Relaxed structures from a DFT study of a free-standing (001) film of 6 cation layers cut from θ (C2/m) Al2O3; indexed on a 11.8 × 2.9 × 5.6 Å cell, 2×1 cell, with 2 × (O replaced by 2 F) on each face per 34 Å² cell

They can include metastable forms, forms that only their symmetry keeps from distorting, and reference structures, such as a clean host or a free molecule. Many lattices were held, and may come from another functional. Learned potentials proposed many of the starting structures, and made any amorphous part.

A film (24 Al, 8 F and 32 O atoms), relaxed in r2SCAN+rVV10:
64
Lattice="5.8074 0 0 1.4518 5.8857 0 0 0 31.1" pbc="T T F"
F 1.437 1.639 6.991
F 4.341 1.639 6.991
F 2.886 3.708 8.094
F 5.79 3.708 8.094
Al 1.435 0.869 8.432
Al 4.339 0.869 8.432
O 1.435 5.788 8.713
O 4.339 5.788 8.713
Al 1.434 4.002 9.148
Al 4.338 4.002 9.148
O 1.435 2.163 9.736
O 4.338 2.163 9.736
O 2.887 4.153 10.48
O 5.79 4.153 10.48
Al 2.887 2.31 11.086
Al 5.791 2.31 11.086
O 2.887 0.479 11.414
O 5.791 0.479 11.414
Al 2.887 5.438 11.724
Al 5.791 5.438 11.724
O 1.435 2.635 12.229
O 4.339 2.635 12.229
O 2.887 5.031 13.425
O 5.791 5.031 13.425
Al 1.435 2.24 13.935
Al 4.338 2.24 13.935
O 2.887 1.301 14.227
O 5.79 1.301 14.227
Al 1.435 5.353 14.559
Al 4.339 5.353 14.559
O 1.436 3.525 15.186
O 4.339 3.525 15.186
O 2.888 5.511 15.913
O 5.791 5.511 15.913
Al 2.888 3.683 16.54
Al 5.792 3.683 16.54
O 2.888 1.85 16.873
O 5.792 1.85 16.873
Al 1.436 0.911 17.165
Al 4.34 0.911 17.165
O 1.437 4.005 17.674
O 4.341 4.005 17.674
O 1.438 0.515 18.87
O 4.342 0.515 18.87
Al 1.438 3.597 19.375
Al 4.342 3.597 19.375
O 2.89 2.67 19.685
O 5.794 2.67 19.685
Al 2.89 0.839 20.013
Al 5.794 0.839 20.013
O 1.438 4.882 20.619
O 4.342 4.882 20.619
O 1.438 0.986 21.364
O 4.342 0.986 21.364
Al 2.889 5.033 21.951
Al 5.793 5.033 21.951
O 2.89 3.247 22.385
O 5.794 3.247 22.385
Al 1.439 2.28 22.668
Al 4.342 2.28 22.668
F 1.438 5.326 23.005
F 4.341 5.326 23.005
F 1.435 1.511 24.109
F 4.339 1.511 24.109
